Relaxed structures from a DFT study of an N vacancy near the interface of Si3N4 on the polar faces of GaN

They can include metastable forms and reference structures, such as a clean host or a free molecule. Learned potentials proposed many of the starting structures, and made any amorphous part.

A reaction's end (Ga75H23N145Si50, charge +1), relaxed in r2SCAN:
293
Lattice="11.4786 0 0 -0.4415 11.4701 0 -0.2932 -0.2245 23.9293" pbc="T T T"
H 7.245 10.392 0.003
N 10.155 1.242 0.443
N 0.023 6.633 0.543
N 9.175 4.411 0.686
N 1.679 0.439 0.843
N 6.987 1.98 0.8
N 3.831 2.721 0.834
N 0.753 3.571 0.835
N 6.126 4.988 0.757
N 2.147 8.859 0.809
N 10.529 9.643 0.778
N 4.299 11.107 0.772
N 3.035 5.776 0.852
N 8.303 7.357 0.918
N 5.255 8.089 0.878
N 7.417 10.437 0.996
Ga 8.735 2.508 1.242
Ga 10.134 7.846 1.336
Ga 9.235 10.99 1.309
Ga 6.518 0.292 1.442
Ga 3.365 0.911 1.445
Ga 0.395 1.687 1.352
Ga 5.68 3.179 1.396
Ga 10.942 4.879 1.413
Ga 4.736 6.254 1.357
Ga 1.768 7.033 1.352
Ga 3.89 9.359 1.434
Ga 0.829 10.191 1.376
Ga 2.57 4.083 1.455
Ga 7.838 5.565 1.456
Ga 7.012 8.643 1.489
N 0.352 1.745 3.334
N 8.79 2.514 3.269
N 10.957 4.839 3.338
N 1.681 7.094 3.343
N 10.103 7.859 3.305
N 9.222 10.947 3.294
N 6.527 0.209 3.397
N 3.469 0.951 3.4
N 5.64 3.262 3.364
N 2.561 4.002 3.403
N 7.858 5.564 3.385
N 4.781 6.314 3.352
N 7 8.649 3.415
N 3.879 9.392 3.376
N 0.812 10.127 3.354
Ga 5.203 8.113 3.815
Ga 1.677 0.454 3.981
Ga 10.089 1.249 3.987
Ga 7.01 2.007 3.953
Ga 3.889 2.733 4.026
Ga 0.791 3.511 3.992
Ga 9.202 4.276 3.98
Ga 6.079 5.017 4.009
Ga 2.999 5.804 3.962
Ga -0.062 6.605 4.011
Ga 8.36 7.36 4.001
Ga 2.103 8.861 4.018
Ga 10.532 9.658 3.974
Ga 7.458 10.453 3.984
Ga 4.342 11.176 4.053
H 6.497 6.88 4.924
H 6.048 7.313 5.364
N 7.008 1.987 5.926
N 0.8 3.508 5.949
N 9.204 4.285 5.933
N 3.004 5.79 5.936
N 10.55 9.651 5.935
N 7.47 10.434 5.943
N 1.692 0.452 5.954
N 10.095 1.232 5.952
N 3.898 2.722 5.978
N 6.088 5.013 5.979
N -0.065 6.583 5.959
N 8.358 7.373 5.971
N 2.169 8.862 5.962
N 4.358 11.124 5.992
Ga 6.56 0.213 6.599
Ga 3.45 0.935 6.623
Ga 0.384 1.726 6.625
Ga 8.763 2.496 6.589
Ga 5.665 3.212 6.607
Ga 2.561 3.989 6.605
Ga 10.976 4.788 6.594
Ga 7.881 5.556 6.577
Ga 1.708 7.087 6.596
Ga 10.13 7.888 6.615
Ga 7.1 8.699 6.647
Ga 3.992 9.28 6.577
Ga 0.84 10.146 6.623
Ga 9.249 10.925 6.614
Ga 4.713 6.184 6.676
N 8.762 2.493 8.538
N 10.996 4.786 8.542
N 7.881 5.563 8.505
N 1.722 7.08 8.532
N 7.005 8.626 8.544
N 3.911 9.338 8.529
N 6.556 0.189 8.555
N 3.454 0.953 8.573
N 0.395 1.72 8.594
N 5.668 3.227 8.551
N 2.581 4.009 8.558
N 4.789 6.278 8.573
N 10.118 7.903 8.557
N 0.829 10.139 8.588
N 9.223 10.904 8.569
Ga 9.213 4.294 9.136
Ga -0.048 6.594 9.148
Ga 8.353 7.34 9.14
Ga 10.093 1.226 9.202
Ga 6.999 1.972 9.198
Ga 3.899 2.736 9.227
Ga 0.834 3.505 9.25
Ga 6.144 4.997 9.18
Ga 2.994 5.786 9.224
Ga 5.235 8.08 9.161
Ga 2.147 8.851 9.219
Ga 7.456 10.414 9.213
Ga 4.326 11.127 9.171
Ga 1.714 0.434 9.287
Ga 10.559 9.679 9.296
N 8.351 7.372 11.043
N 10.068 1.237 11.137
N 9.203 4.337 11.054
N 6.147 4.976 11.117
N -0.053 6.628 11.061
N 5.253 8.038 11.083
N 4.284 11.082 11.105
N 6.998 1.954 11.159
N 3.899 2.747 11.174
N 0.832 3.52 11.24
N 3.008 5.793 11.154
N 2.156 8.825 11.174
N 7.437 10.391 11.165
N 1.721 0.419 11.26
N 10.561 9.739 11.319
Ga 6.478 0.151 11.723
Ga 8.78 2.559 11.705
Ga 10.966 4.862 11.663
Ga 7.877 5.617 11.729
Ga 4.801 6.243 11.716
Ga 10.101 7.894 11.741
Ga 7.005 8.583 11.713
Ga 5.67 3.206 11.788
Ga 1.68 7.047 11.826
Ga 3.938 9.276 11.761
Ga 3.491 0.951 11.866
Ga 0.357 1.702 11.857
Ga 2.607 4.04 11.936
Ga 9.136 10.998 11.886
Ga 0.939 10.097 12.015
H 3.739 1.096 13.441
H 0.215 1.505 13.391
N 6.106 -0.009 13.55
N 8.952 2.945 13.552
N 10.799 5.194 13.589
N 8.087 5.77 13.638
N 5.019 6.095 13.605
N 10.003 7.815 13.632
N 6.989 8.276 13.596
N 1.407 7.121 13.742
N 4.065 8.675 13.743
N 2.956 4.269 13.801
N 9.035 -0.017 13.932
N 5.585 3.125 13.868
H -0.011 4.527 14.011
N 1.572 9.808 13.955
H 6.557 3.376 14.089
Si 9.156 4.566 14.088
H 4.269 9.611 14.129
Si 8.407 7.415 14.155
Si 5.501 7.603 14.2
Si -0.213 6.831 14.27
Si 4.561 4.641 14.362
H 0.453 2.65 14.457
Si 2.388 8.329 14.485
H 9.332 10.958 14.487
Si 5.612 1.322 14.587
Si 6.967 11.162 14.619
Si 8.844 1.707 14.714
N 0.555 3.393 15.152
Si 0.899 10.591 15.25
N 7.266 1.362 15.281
Si 2.179 3.898 15.271
N 1.526 0.798 15.503
N 10.674 10.636 15.675
N 3.373 2.731 15.848
N 9.207 4.318 15.753
N 4.662 0.451 15.905
N 10.103 1.828 15.909
N 5.698 7.64 15.908
N 8.474 7.853 15.858
N 6.594 10.163 15.927
N -0.383 6.782 16.017
N 4.715 4.825 16.09
Si 10.619 3.451 16.178
N 2.809 8.035 16.17
Si -0.097 0.796 16.281
Si 3.024 1.169 16.279
H 9.045 5.106 16.367
N 1.957 5.249 16.396
Si 7.043 8.578 16.444
Si 9.809 7.577 16.9
Si 4.379 7.92 16.904
N 1.293 10.02 16.892
Si 5.276 10.855 16.92
Si 4.542 3.333 16.984
H 6.43 2.057 17.069
Si 3.452 5.387 17.202
Si 0.506 5.744 17.155
Si -0.36 10.188 17.296
N 4.252 9.569 17.532
N 11.079 4.202 17.617
Si 2.514 9.162 17.603
N 5.7 2.353 17.723
H 6.811 6.037 17.837
N 2.595 1.344 17.927
N 10.307 8.907 17.941
N -0.14 0.306 18.003
N 9.399 6.426 18.089
N 4.067 6.691 18.103
N 6.859 0.11 18.173
N 3.499 3.995 18.199
N 7.089 8.757 18.155
H 2.046 0.604 18.338
H 8.75 2.13 18.638
N 0.608 6.74 18.592
Si 7.928 5.982 18.794
Si 2.668 2.726 18.933
Si 7.377 10.351 18.88
N 9.644 2.196 19.119
Si 10.064 3.878 19.053
Si 5.922 1.264 19.15
N 8.356 4.417 19.336
N 2.109 8.845 19.338
Si 10.364 0.676 19.415
Si 10.568 6.504 19.373
N 8.982 10.663 19.505
Si 10.114 9.289 19.644
Si 6.503 8.116 19.719
Si 4.277 6.27 19.826
Si 1.608 7.263 19.943
N 4.979 -0.07 19.953
N 1.294 3.022 19.964
N 3.804 2.3 20.126
N 10.927 4.971 20.08
N 5.43 4.896 20.172
N 7.499 6.852 20.249
N 2.567 5.854 20.276
N 9.901 7.764 20.319
N 4.895 7.917 20.276
N 6.64 9.746 20.318
N 6.399 2.465 20.372
Si 7.115 4.029 20.432
N 2.141 0.314 20.509
Si 1.125 4.649 20.611
N -0.027 9.882 20.603
Si 1.718 10.059 20.584
Si 3.775 0.739 20.79
Si 4.895 3.362 20.753
Si 4.782 9.729 20.801
N 10.988 0.933 21.136
Si 1.129 1.594 21.052
H -0.388 10.695 21.119
Si 8.693 7.368 21.467
H 0.165 8.231 21.524
N 0.706 7.367 21.568
N 3.139 9.873 21.68
Si 7.263 10.085 21.913
N 8.364 0.279 22.144
N 7.362 4.297 22.174
N 0.773 4.828 22.323
N 8.204 8.738 22.328
N 4.515 3.637 22.414
N 9.544 6.024 22.366
N 5.532 10.143 22.408
H 7.557 0.826 22.467
N 4.076 0.942 22.469
Si 9.801 1.259 22.488
N 1.67 2.298 22.539
N 10.115 3.033 22.521
H 5.494 6.125 22.563
Si -0.166 6.236 22.641
Si 8.966 4.396 22.833
Si 5.788 4.723 22.928
Si 4.052 10.832 22.946
Si 3.423 2.408 23.038
Si 0.375 3.351 23.039
H 1.895 8.627 23.715
H 10.162 9.403 23.685
H 7.973 7.268 23.832
H 4.997 7.921 23.786

A reaction's end (Ga75H23N145Si50, charge +1), relaxed in r2SCAN:
293
Lattice="11.4786 0 0 -0.4415 11.4701 0 -0.2932 -0.2245 23.9293" pbc="T T T"
H 7.25 10.261 0.034
N 10.155 1.22 0.443
N 0.02 6.622 0.546
N 9.178 4.395 0.681
N 6.136 4.958 0.739
N 1.68 0.42 0.843
N 6.996 1.949 0.791
N 3.834 2.703 0.829
N 0.749 3.553 0.83
N 3.022 5.758 0.827
N 2.165 8.849 0.836
N 10.536 9.625 0.788
N 4.299 11.079 0.783
N 8.294 7.352 0.936
N 5.257 8.063 0.891
N 7.414 10.383 1.023
Ga 8.739 2.49 1.238
Ga 0.395 1.668 1.349
Ga 4.733 6.217 1.324
Ga 1.771 7.02 1.349
Ga 10.127 7.831 1.347
Ga 9.23 10.964 1.31
Ga 6.528 0.26 1.435
Ga 3.368 0.894 1.442
Ga 5.688 3.152 1.384
Ga 2.567 4.066 1.44
Ga 10.944 4.867 1.41
Ga 7.84 5.551 1.445
Ga 0.837 10.174 1.386
Ga 3.913 9.33 1.483
Ga 6.989 8.601 1.568
N 0.352 1.728 3.33
N 8.796 2.502 3.264
N 5.651 3.23 3.349
N 10.963 4.831 3.334
N 4.789 6.224 3.283
N 1.688 7.085 3.346
N 10.09 7.845 3.319
N 9.217 10.927 3.296
N 6.535 0.185 3.396
N 3.472 0.93 3.396
N 2.554 3.974 3.385
N 7.868 5.548 3.373
N 3.925 9.337 3.433
N 0.821 10.111 3.369
N 6.963 8.594 3.501
Ga 7.018 1.987 3.945
Ga 2.998 5.772 3.94
Ga 5.192 7.97 3.908
Ga 1.68 0.446 3.981
Ga 10.089 1.234 3.983
Ga 3.895 2.722 4.008
Ga 0.789 3.497 3.985
Ga 9.208 4.266 3.974
Ga 6.101 4.992 3.978
Ga -0.06 6.599 4.009
Ga 8.339 7.328 4.021
Ga 2.126 8.851 4.021
Ga 10.531 9.644 3.974
Ga 7.456 10.43 4.004
Ga 4.351 11.159 4.048
H 4.996 7.426 5.504
N 10.106 1.254 5.949
N 7.023 2 5.919
N 0.791 3.513 5.943
N 9.21 4.304 5.928
N 6.126 4.997 5.929
N 2.967 5.772 5.915
N 10.547 9.655 5.939
N 1.69 0.464 5.96
N 3.896 2.767 5.963
N -0.071 6.604 5.959
N 8.292 7.383 5.97
N 2.2 8.881 5.978
N 7.511 10.491 5.953
N 4.347 11.246 5.99
H 5.454 8.942 6.458
Ga 6.58 0.244 6.606
Ga 3.43 1.015 6.625
Ga 0.381 1.743 6.626
Ga 8.772 2.516 6.584
Ga 5.677 3.219 6.586
Ga 2.543 4.005 6.597
Ga 10.977 4.802 6.589
Ga 7.873 5.567 6.567
Ga 4.726 6.127 6.556
Ga 1.716 7.094 6.596
Ga 10.104 7.893 6.61
Ga 0.823 10.161 6.628
Ga 9.266 10.958 6.619
Ga 7.127 8.767 6.666
Ga 3.86 9.547 6.697
N 8.765 2.512 8.535
N 5.668 3.254 8.534
N 10.997 4.804 8.538
N 7.883 5.582 8.497
N 4.797 6.328 8.473
N 1.722 7.106 8.53
N 6.556 0.211 8.564
N 3.449 0.986 8.577
N 0.397 1.743 8.597
N 2.581 4.036 8.552
N 10.116 7.918 8.553
N 7.03 8.652 8.568
N 3.887 9.389 8.591
N 0.824 10.16 8.593
N 9.229 10.928 8.575
Ga 9.211 4.313 9.131
Ga 6.136 5.035 9.148
Ga -0.049 6.61 9.143
Ga 8.355 7.356 9.146
Ga 5.247 8.11 9.138
Ga 10.096 1.248 9.207
Ga 7.001 2.002 9.195
Ga 3.9 2.77 9.225
Ga 0.837 3.529 9.249
Ga 3.014 5.819 9.191
Ga 2.125 8.87 9.248
Ga 7.463 10.438 9.226
Ga 4.328 11.183 9.21
Ga 1.711 0.457 9.293
Ga 10.553 9.695 9.3
N 8.354 7.385 11.049
N 10.068 1.254 11.141
N 9.201 4.352 11.05
N 6.141 5.001 11.093
N 3.016 5.814 11.131
N -0.052 6.645 11.057
N 5.251 8.056 11.066
N 4.283 11.11 11.129
N 6.997 1.977 11.156
N 3.9 2.769 11.172
N 0.833 3.54 11.239
N 2.151 8.842 11.19
N 7.437 10.412 11.176
N 1.721 0.437 11.266
N 10.56 9.754 11.324
Ga 6.483 0.175 11.734
Ga 8.78 2.576 11.704
Ga 10.964 4.878 11.66
Ga 7.874 5.631 11.723
Ga 4.802 6.263 11.71
Ga 10.102 7.908 11.745
Ga 7.005 8.597 11.71
Ga 5.67 3.231 11.78
Ga 1.681 7.057 11.823
Ga 3.939 9.293 11.761
Ga 3.487 0.979 11.88
Ga 0.357 1.723 11.859
Ga 2.609 4.064 11.927
Ga 9.136 11.015 11.895
Ga 0.935 10.114 12.027
H 0.217 1.522 13.393
H 3.734 1.125 13.452
N 6.108 0.002 13.557
N 8.95 2.953 13.553
N 10.797 5.202 13.587
N 8.084 5.777 13.635
N 5.018 6.104 13.599
N 10.003 7.822 13.636
N 6.987 8.283 13.592
N 1.408 7.125 13.739
N 4.065 8.684 13.742
N 2.957 4.279 13.796
N 9.035 -0.008 13.937
N 5.587 3.137 13.864
H -0.012 4.535 14.007
N 1.571 9.813 13.96
H 6.559 3.388 14.086
Si 9.154 4.575 14.087
H 4.269 9.619 14.131
Si 8.405 7.421 14.153
Si 5.501 7.611 14.198
Si -0.212 6.836 14.271
Si 4.563 4.65 14.358
H 0.452 2.655 14.451
Si 2.388 8.333 14.484
H 9.332 10.966 14.493
Si 5.612 1.331 14.592
Si 6.967 11.171 14.626
Si 8.843 1.716 14.716
N 0.555 3.399 15.146
N 7.267 1.372 15.288
Si 2.179 3.902 15.265
Si 0.895 10.592 15.255
N 1.521 0.799 15.504
N 10.67 10.637 15.678
N 3.372 2.732 15.842
N 9.209 4.324 15.751
N 4.661 0.452 15.904
N 10.105 1.833 15.91
N 5.696 7.642 15.907
N 8.472 7.854 15.858
N 6.593 10.165 15.928
N -0.383 6.784 16.017
N 4.714 4.826 16.088
Si 10.621 3.456 16.174
N 2.808 8.035 16.168
Si -0.1 0.797 16.285
Si 3.022 1.17 16.276
H 9.046 5.109 16.369
N 1.956 5.25 16.395
Si 7.042 8.58 16.446
Si 9.808 7.577 16.901
Si 4.378 7.918 16.903
N 1.289 10.018 16.895
Si 5.273 10.854 16.921
Si 4.541 3.332 16.981
H 6.431 2.057 17.071
Si 3.45 5.385 17.203
Si 0.505 5.744 17.156
Si -0.363 10.187 17.3
N 4.249 9.568 17.532
N 11.08 4.2 17.615
Si 2.512 9.159 17.604
N 5.696 2.35 17.721
H 6.81 6.037 17.835
N 2.593 1.342 17.923
N 10.304 8.905 17.944
N -0.143 0.305 18.005
N 9.398 6.424 18.088
N 4.065 6.688 18.102
N 6.856 0.107 18.174
N 3.497 3.991 18.197
N 7.087 8.755 18.157
H 2.047 0.6 18.334
H 8.747 2.126 18.644
N 0.606 6.737 18.593
Si 7.926 5.979 18.792
Si 2.67 2.719 18.933
Si 7.373 10.347 18.885
Si 10.063 3.874 19.049
N 9.643 2.193 19.12
Si 5.914 1.258 19.151
N 8.355 4.411 19.326
N 2.109 8.838 19.338
Si 10.361 0.672 19.417
Si 10.565 6.5 19.374
N 8.979 10.659 19.507
Si 10.111 9.284 19.647
Si 6.502 8.11 19.721
Si 4.277 6.263 19.826
Si 1.607 7.256 19.944
N 4.978 -0.084 19.955
N 1.297 3.014 19.964
N 3.81 2.284 20.118
N 10.925 4.965 20.078
N 5.43 4.886 20.167
N 7.498 6.845 20.249
N 2.566 5.847 20.275
N 9.897 7.758 20.322
N 4.895 7.909 20.276
N 6.64 9.739 20.322
N 6.4 2.456 20.367
Si 7.117 4.018 20.424
N 2.141 0.304 20.507
Si 1.123 4.641 20.611
N -0.029 9.874 20.604
Si 1.716 10.05 20.585
Si 4.895 3.351 20.747
Si 3.775 0.725 20.793
Si 4.779 9.718 20.805
Si 1.129 1.584 21.05
N 10.987 0.923 21.134
H -0.388 10.689 21.118
Si 8.69 7.358 21.472
H 0.163 8.222 21.525
N 0.704 7.357 21.568
N 3.135 9.858 21.682
Si 7.258 10.078 21.92
N 8.361 0.268 22.15
N 7.368 4.283 22.163
N 0.768 4.816 22.322
N 8.198 8.727 22.334
N 4.516 3.622 22.406
N 9.543 6.014 22.366
N 5.528 10.127 22.413
H 7.559 0.811 22.494
N 4.075 0.923 22.473
Si 9.8 1.244 22.489
N 1.671 2.286 22.536
N 10.115 3.018 22.518
H 5.498 6.107 22.559
Si -0.167 6.226 22.643
Si 8.968 4.382 22.828
Si 5.794 4.704 22.917
Si 3.424 2.393 23.035
Si 0.374 3.338 23.035
Si 4.047 10.811 22.954
H 1.933 8.631 23.742
H 10.176 9.383 23.695
H 5.021 7.932 23.802
H 7.946 7.302 23.855

A reaction's end (Ga75H23N145Si50, charge +1), relaxed in HSE06:
293
Lattice="11.4786 0 0 -0.4415 11.4701 0 -0.2932 -0.2245 23.9293" pbc="T T T"
H 7.24 10.21 0.053
N 10.156 1.221 0.444
N 0.023 6.624 0.535
N 9.181 4.396 0.679
N 6.995 1.946 0.82
N 3.837 2.703 0.832
N 0.755 3.556 0.827
N 6.132 4.966 0.751
N 10.537 9.628 0.788
N 4.3 11.067 0.79
N 1.682 0.425 0.863
N 3.044 5.766 0.873
N 8.29 7.361 0.95
N 5.262 8.065 0.917
N 2.175 8.854 0.857
N 7.409 10.367 1.037
Ga 8.74 2.49 1.24
Ga 0.397 1.675 1.349
Ga 1.774 7.023 1.349
Ga 10.128 7.832 1.339
Ga 9.223 10.96 1.307
Ga 6.528 0.251 1.441
Ga 3.375 0.892 1.442
Ga 5.69 3.159 1.39
Ga 2.574 4.07 1.446
Ga 10.948 4.868 1.402
Ga 7.843 5.553 1.441
Ga 4.748 6.241 1.389
Ga 0.838 10.176 1.387
Ga 3.928 9.317 1.532
Ga 6.972 8.589 1.626
N 0.35 1.736 3.332
N 8.795 2.499 3.267
N 10.966 4.827 3.329
N 1.686 7.086 3.343
N 10.103 7.842 3.312
N 9.213 10.93 3.298
N 6.531 0.179 3.411
N 3.473 0.935 3.401
N 5.655 3.239 3.356
N 2.56 3.982 3.391
N 7.879 5.541 3.369
N 4.807 6.265 3.351
N 0.81 10.119 3.368
N 6.965 8.584 3.545
N 3.928 9.323 3.474
Ga 7.013 1.986 3.941
Ga 3.011 5.786 3.945
Ga 1.677 0.451 3.971
Ga 10.089 1.236 3.978
Ga 3.9 2.729 4.005
Ga 0.798 3.504 3.985
Ga 9.213 4.261 3.969
Ga 6.109 5.003 3.992
Ga -0.052 6.592 4
Ga 8.355 7.318 4
Ga 2.114 8.852 4.001
Ga 10.523 9.642 3.963
Ga 7.453 10.417 3.998
Ga 4.34 11.146 4.043
Ga 5.195 7.966 4.191
N 10.105 1.254 5.948
N 7.007 1.992 5.925
N 0.816 3.523 5.945
N 9.221 4.281 5.926
N 6.131 5.03 5.936
N 3.016 5.811 5.916
N 10.505 9.652 5.936
N 1.681 0.469 5.959
N 3.903 2.774 5.96
N -0.044 6.575 5.952
N 8.399 7.322 5.953
N 2.069 8.883 5.962
N 7.493 10.458 5.96
N 4.318 11.214 5.996
Ga 4.805 6.377 6.448
H 5.413 8.826 6.451
Ga 6.56 0.239 6.609
Ga 3.419 1.04 6.62
Ga 0.384 1.761 6.622
Ga 8.762 2.506 6.581
Ga 5.673 3.259 6.581
Ga 2.581 4.047 6.588
Ga 10.983 4.787 6.588
Ga 7.886 5.538 6.564
Ga 1.724 7.071 6.592
Ga 10.176 7.865 6.611
Ga 0.746 10.187 6.627
Ga 9.255 10.974 6.617
Ga 7.385 8.714 6.68
Ga 3.604 9.62 6.716
H 5.567 9.433 6.94
N 4.804 6.339 8.449
N 8.761 2.504 8.533
N 5.668 3.255 8.531
N 2.586 4.04 8.546
N 10.996 4.799 8.539
N 7.89 5.573 8.496
N 1.721 7.102 8.53
N 7.044 8.633 8.543
N 6.549 0.201 8.565
N 3.445 0.985 8.573
N 0.394 1.745 8.594
N 10.124 7.913 8.555
N 3.865 9.382 8.571
N 0.812 10.162 8.593
N 9.223 10.925 8.574
Ga 9.212 4.303 9.132
Ga 6.124 5.045 9.125
Ga -0.042 6.598 9.149
Ga 5.241 8.091 9.128
Ga 10.094 1.248 9.205
Ga 6.995 2.002 9.191
Ga 3.901 2.774 9.218
Ga 0.845 3.532 9.242
Ga 3.037 5.823 9.17
Ga 8.369 7.332 9.158
Ga 7.458 10.433 9.225
Ga 4.321 11.181 9.209
Ga 1.706 0.459 9.29
Ga 2.102 8.859 9.259
Ga 10.545 9.692 9.308
N 10.066 1.251 11.138
N 9.202 4.347 11.051
N 6.141 5 11.082
N 3.019 5.817 11.122
N -0.053 6.64 11.062
N 8.354 7.381 11.053
N 5.252 8.061 11.056
N 4.283 11.102 11.126
N 6.994 1.974 11.152
N 3.9 2.767 11.166
N 0.836 3.54 11.233
N 2.146 8.839 11.193
N 7.434 10.407 11.173
N 1.719 0.433 11.26
N 10.555 9.75 11.328
Ga 6.48 0.174 11.733
Ga 8.777 2.572 11.703
Ga 10.964 4.872 11.661
Ga 7.871 5.623 11.723
Ga 4.805 6.26 11.704
Ga 7.003 8.592 11.712
Ga 0.358 1.724 11.849
Ga 5.668 3.232 11.773
Ga 1.682 7.051 11.824
Ga 10.102 7.901 11.751
Ga 3.935 9.287 11.76
Ga 3.486 0.977 11.871
Ga 2.613 4.067 11.92
Ga 9.133 11.015 11.893
Ga 0.932 10.114 12.029
H 3.72 1.116 13.448
H 0.219 1.52 13.389
N 6.112 0.02 13.559
N 8.949 2.951 13.55
N 10.799 5.196 13.589
N 8.085 5.769 13.632
N 5.021 6.094 13.596
N 9.996 7.812 13.638
N 6.983 8.271 13.592
N 1.399 7.129 13.74
N 4.061 8.675 13.738
N 2.953 4.282 13.795
N 9.033 -0.002 13.941
N 5.582 3.132 13.868
H -0.015 4.531 14.014
N 1.566 9.813 13.961
H 6.551 3.387 14.088
Si 9.158 4.571 14.084
H 4.267 9.605 14.131
Si 8.4 7.41 14.156
Si 5.497 7.601 14.198
Si -0.218 6.831 14.273
Si 4.555 4.644 14.361
H 0.461 2.651 14.468
Si 2.383 8.335 14.485
H 9.328 10.976 14.498
Si 5.62 1.343 14.6
Si 6.966 11.182 14.631
Si 8.848 1.721 14.72
N 0.56 3.401 15.153
N 7.271 1.376 15.294
Si 2.181 3.912 15.27
Si 0.898 10.594 15.26
N 1.527 0.8 15.509
N 9.212 4.319 15.746
N 10.675 10.644 15.679
N 3.372 2.739 15.841
N 4.665 0.466 15.903
N 10.114 1.835 15.906
N 5.693 7.645 15.905
N 8.466 7.85 15.859
N 6.591 10.17 15.928
N -0.391 6.779 16.017
N 4.702 4.828 16.09
Si 10.624 3.458 16.174
N 2.807 8.038 16.168
Si -0.092 0.8 16.287
Si 3.027 1.178 16.278
H 9.045 5.1 16.366
N 1.95 5.252 16.403
Si 7.037 8.584 16.443
Si 9.804 7.575 16.902
Si 4.377 7.924 16.902
N 1.287 10.018 16.894
Si 5.274 10.862 16.922
Si 4.534 3.335 16.985
H 6.418 2.048 17.075
Si 3.443 5.388 17.207
Si 0.493 5.745 17.158
Si -0.365 10.19 17.3
N 4.245 9.573 17.521
N 11.073 4.208 17.615
Si 2.512 9.159 17.6
N 5.684 2.347 17.721
H 6.809 6.046 17.845
N 2.594 1.352 17.922
N 10.3 8.907 17.938
N -0.141 0.307 18.004
N 9.4 6.424 18.092
N 4.062 6.694 18.102
N 6.841 0.112 18.177
N 3.499 3.996 18.203
N 7.08 8.763 18.155
H 2.051 0.608 18.334
N 0.601 6.742 18.589
H 8.736 2.138 18.689
Si 7.929 5.985 18.799
Si 2.678 2.72 18.941
Si 7.365 10.354 18.883
N 9.653 2.203 19.118
Si 10.063 3.884 19.05
Si 5.897 1.267 19.155
N 8.356 4.42 19.338
N 2.111 8.839 19.332
Si 10.365 0.677 19.417
Si 10.566 6.508 19.378
N 8.977 10.667 19.497
Si 10.106 9.29 19.638
Si 6.501 8.116 19.719
Si 4.276 6.269 19.823
Si 1.603 7.258 19.935
N 4.98 -0.083 19.96
N 1.307 3.022 19.968
N 3.822 2.275 20.119
N 10.932 4.971 20.077
N 5.426 4.893 20.179
N 2.564 5.853 20.268
N 7.495 6.85 20.25
N 9.89 7.768 20.321
N 4.894 7.916 20.27
N 6.641 9.743 20.322
N 6.4 2.469 20.364
Si 7.11 4.036 20.432
N 2.141 0.308 20.502
Si 1.128 4.65 20.609
N -0.027 9.88 20.586
Si 1.718 10.053 20.574
Si 3.774 0.715 20.804
Si 4.898 3.351 20.754
Si 4.782 9.725 20.804
Si 1.133 1.59 21.048
N 10.991 0.926 21.136
H -0.383 10.694 21.101
N 0.693 7.352 21.546
Si 8.686 7.362 21.472
H 0.149 8.213 21.496
N 3.137 9.872 21.671
Si 7.258 10.078 21.923
N 8.369 0.263 22.157
N 7.363 4.291 22.169
N 0.771 4.819 22.319
N 8.191 8.725 22.337
N 4.517 3.617 22.412
N 9.541 6.015 22.361
N 5.528 10.129 22.409
H 7.566 0.81 22.484
N 4.07 0.918 22.482
Si 9.806 1.245 22.495
N 1.674 2.289 22.536
N 10.118 3.019 22.522
H 5.484 6.107 22.563
Si -0.172 6.223 22.633
Si 8.968 4.385 22.829
Si 5.786 4.708 22.927
Si 3.425 2.391 23.038
Si 0.375 3.34 23.032
Si 4.048 10.806 22.96
H 10.175 9.388 23.698
H 5.028 7.928 23.832
H 1.96 8.646 23.767
H 7.928 7.332 23.874
